Relaxed structures: I4/mcm KN3(100) on P63mc CdS(10-10)

2 cells of KN3(100) on 3 of CdS(10-10), with [001] along [0001]; the film is strained by +2.7% and −2.1% in the plane and +0.6% along its normal. The learned potential PET-MAD placed the film on the substrate, for up to three pairs of terminations. DFT then relaxed up to 6 Å on each side of the interface, with the rest of the substrate held and the rest of the film rigid, and the same atoms of each slab alone.

The interface (36 Cd, 24 K, 72 N and 36 S atoms), relaxed in r2SCAN+rVV10:
168
Lattice="0 6.7608 0 -12.4477 0 0 0 0 51.2" pbc="T T F"
S -10.373 4.019 6.542
S -6.224 4.019 6.542
S -2.075 4.019 6.542
Cd -10.37 6.305 7.294
Cd -6.221 6.305 7.294
Cd -2.071 6.305 7.294
Cd -8.298 3.365 7.782
Cd -4.149 3.365 7.782
Cd 0 3.365 7.782
S -12.446 0.775 7.931
S -8.297 0.775 7.931
S -4.147 0.775 7.931
S -8.298 4.176 10.248
S -4.149 4.176 10.248
S 0 4.176 10.248
Cd -8.298 6.713 10.35
Cd -4.149 6.713 10.35
Cd 0 6.713 10.35
S -10.373 0.842 11.474
S -6.224 0.842 11.474
S -2.075 0.842 11.474
Cd -10.373 3.383 11.474
Cd -6.224 3.383 11.474
Cd -2.075 3.383 11.474
Cd -10.373 0.003 13.87
Cd -6.224 0.003 13.87
Cd -2.075 0.003 13.87
S -10.373 4.223 13.87
S -6.224 4.223 13.87
S -2.075 4.223 13.87
S -8.299 0.842 15.068
S -4.149 0.842 15.068
S 0 0.842 15.068
Cd -8.299 3.383 15.068
Cd -4.149 3.383 15.068
Cd 0 3.383 15.068
Cd -8.299 0.003 17.463
Cd -4.149 0.003 17.463
Cd 0 0.003 17.463
S -8.299 4.223 17.463
S -4.149 4.223 17.463
S 0 4.223 17.463
S -10.373 0.842 18.661
S -6.224 0.842 18.661
S -2.075 0.842 18.661
Cd -10.373 3.383 18.661
Cd -6.224 3.383 18.661
Cd -2.075 3.383 18.661
Cd -10.373 0.003 21.056
Cd -6.224 0.003 21.056
Cd -2.075 0.003 21.056
S -10.373 4.223 21.056
S -6.224 4.223 21.056
S -2.075 4.223 21.056
S -12.444 0.843 22.214
Cd -4.131 3.326 22.169
Cd -8.32 3.363 22.184
S -8.302 0.835 22.267
S -4.152 0.794 22.269
Cd -12.444 3.389 22.294
S -4.099 4.122 24.597
S -8.287 4.301 24.572
Cd -12.399 6.743 24.596
Cd -8.415 0.118 24.737
S -0.015 4.157 24.724
Cd -4.117 6.676 24.7
Cd -6.25 3.005 25.039
Cd -2.09 2.961 25.567
Cd -10.271 3.302 25.734
S -6.22 0.722 25.822
S -2.021 0.518 25.884
S -10.464 0.848 25.958
N -10.309 4.823 27.6
N -2.281 2.984 27.954
N -8.422 2.372 28.102
N -4.199 5.622 28.095
N -9.469 5.191 28.334
K -0.119 0.671 28.501
N -3.19 2.654 28.616
K -6.299 3.995 28.663
K -6.346 0.589 28.849
N -9.37 2.297 28.778
N -3.243 5.723 28.752
K -0.079 4.074 28.931
N -8.65 5.567 29.088
N -4.085 2.339 29.311
N -2.271 5.818 29.429
N -10.343 2.238 29.452
N -0.957 2.27 30.878
N -7.165 2.361 30.934
N -5.475 5.626 30.935
N -11.656 5.805 30.872
K -9.421 0.618 31.58
K -3.208 0.642 31.585
K -9.445 4.009 31.597
K -3.172 4.03 31.599
N -0.143 2.29 31.728
N -0.024 5.764 31.721
N -6.339 2.346 31.772
N -6.302 5.66 31.77
N -11.773 2.312 32.572
N -5.506 2.332 32.602
N -7.138 5.695 32.598
N -0.84 5.722 32.565
N -10 5.707 33.749
N -3.776 5.707 33.749
N -8.859 2.324 33.752
N -2.635 2.324 33.752
K -6.311 0.633 34.778
K -0.087 0.633 34.778
N -9.425 2.324 34.779
N -3.201 2.324 34.779
K -6.309 4.015 34.777
K -0.085 4.015 34.777
N -9.429 5.706 34.775
N -3.205 5.706 34.775
N -9.996 2.325 35.805
N -3.772 2.325 35.805
N -8.86 5.705 35.801
N -2.636 5.705 35.801
N -6.888 2.326 36.797
N -0.664 2.326 36.797
N -11.971 5.704 36.8
N -5.747 5.704 36.8
K -9.421 0.634 37.825
K -3.197 0.634 37.825
N -6.317 2.325 37.823
N -0.093 2.325 37.823
K -9.422 4.014 37.826
K -3.199 4.014 37.826
N -6.313 5.705 37.827
N -0.089 5.705 37.827
N -11.972 2.324 38.849
N -5.748 2.324 38.849
N -6.884 5.705 38.853
N -0.66 5.705 38.853
N -8.64 2.325 40.032
N -2.416 2.325 40.032
N -10.202 5.708 40.031
N -3.978 5.708 40.031
N -9.46 2.324 40.871
N -3.236 2.324 40.871
N -9.381 5.706 40.87
N -3.157 5.706 40.87
K -6.311 0.634 41.02
K -0.087 0.634 41.02
K -6.311 4.014 41.019
K -0.087 4.014 41.019
N -10.274 2.323 41.719
N -4.051 2.323 41.719
N -8.568 5.703 41.718
N -2.344 5.703 41.718
N -7.205 2.327 43.269
N -0.981 2.327 43.269
N -11.632 5.702 43.276
N -5.409 5.702 43.276
K -9.417 0.632 43.87
K -3.193 0.632 43.87
K -9.423 4.012 43.872
K -3.199 4.012 43.872
N -6.245 2.32 43.964
N -0.021 2.32 43.964
N -6.37 5.701 43.967
N -0.147 5.701 43.967
N -11.522 2.316 44.642
N -5.298 2.316 44.642
N -7.322 5.701 44.641
N -1.098 5.701 44.641

The strained slab of I4/mcm KN3(100) alone (24 K and 72 N atoms), relaxed in r2SCAN+rVV10:
96
Lattice="0 6.7608 0 -12.4477 0 0 0 0 30.24" pbc="T T F"
N -8.4 2.317 6.776
N -2.177 2.322 6.776
N -10.453 5.704 6.777
N -4.229 5.7 6.777
N -9.352 2.321 7.45
N -9.501 5.703 7.449
N -3.276 5.702 7.449
N -3.129 2.322 7.45
K -6.313 0.631 7.57
K -0.09 0.634 7.57
K -6.316 4.011 7.57
K -0.091 4.013 7.57
N -10.316 2.325 8.143
N -4.092 2.323 8.144
N -8.536 5.702 8.141
N -2.312 5.703 8.142
N -7.165 2.322 9.718
N -0.941 2.323 9.718
N -11.691 5.704 9.718
N -5.467 5.702 9.718
K -9.428 0.633 10.398
K -3.204 0.633 10.398
K -9.428 4.014 10.399
K -3.204 4.014 10.399
N -6.348 2.323 10.566
N -0.124 2.324 10.566
N -6.284 5.703 10.566
N -0.06 5.704 10.566
N -11.75 2.324 11.406
N -5.527 2.324 11.406
N -7.106 5.704 11.406
N -0.882 5.705 11.406
N -8.863 2.323 12.571
N -2.64 2.323 12.571
N -10.004 5.706 12.569
N -3.781 5.706 12.569
K -6.315 0.632 13.598
K -0.091 0.632 13.598
N -9.429 2.323 13.599
N -3.205 2.323 13.599
K -6.313 4.014 13.596
K -0.089 4.014 13.596
N -9.433 5.705 13.594
N -3.209 5.705 13.594
N -10 2.324 14.625
N -3.776 2.324 14.625
N -8.864 5.704 14.62
N -2.64 5.704 14.62
N -6.893 2.325 15.617
N -0.669 2.325 15.617
N -11.975 5.703 15.619
N -5.752 5.703 15.619
K -9.425 0.633 16.644
K -3.201 0.633 16.644
N -6.321 2.324 16.642
N -0.097 2.324 16.642
K -9.427 4.013 16.646
K -3.203 4.013 16.646
N -6.317 5.704 16.647
N -0.093 5.704 16.647
N -11.976 2.323 17.669
N -5.752 2.323 17.669
N -6.888 5.704 17.673
N -0.664 5.704 17.673
N -8.644 2.324 18.852
N -2.42 2.324 18.852
N -10.206 5.707 18.851
N -3.982 5.707 18.851
N -9.464 2.323 19.691
N -3.24 2.323 19.691
N -9.385 5.705 19.69
N -3.161 5.705 19.69
K -6.315 0.633 19.84
K -0.091 0.633 19.84
K -6.315 4.013 19.839
K -0.091 4.013 19.839
N -10.279 2.322 20.538
N -4.055 2.322 20.538
N -8.572 5.702 20.538
N -2.348 5.702 20.538
N -7.209 2.326 22.089
N -0.986 2.326 22.089
N -11.636 5.701 22.096
N -5.413 5.701 22.096
K -9.421 0.631 22.69
K -3.197 0.631 22.69
K -9.427 4.011 22.692
K -3.203 4.011 22.692
N -6.25 2.319 22.784
N -0.026 2.319 22.784
N -6.375 5.7 22.787
N -0.151 5.7 22.787
N -11.526 2.315 23.462
N -5.302 2.315 23.462
N -7.326 5.7 23.46
N -1.102 5.7 23.46
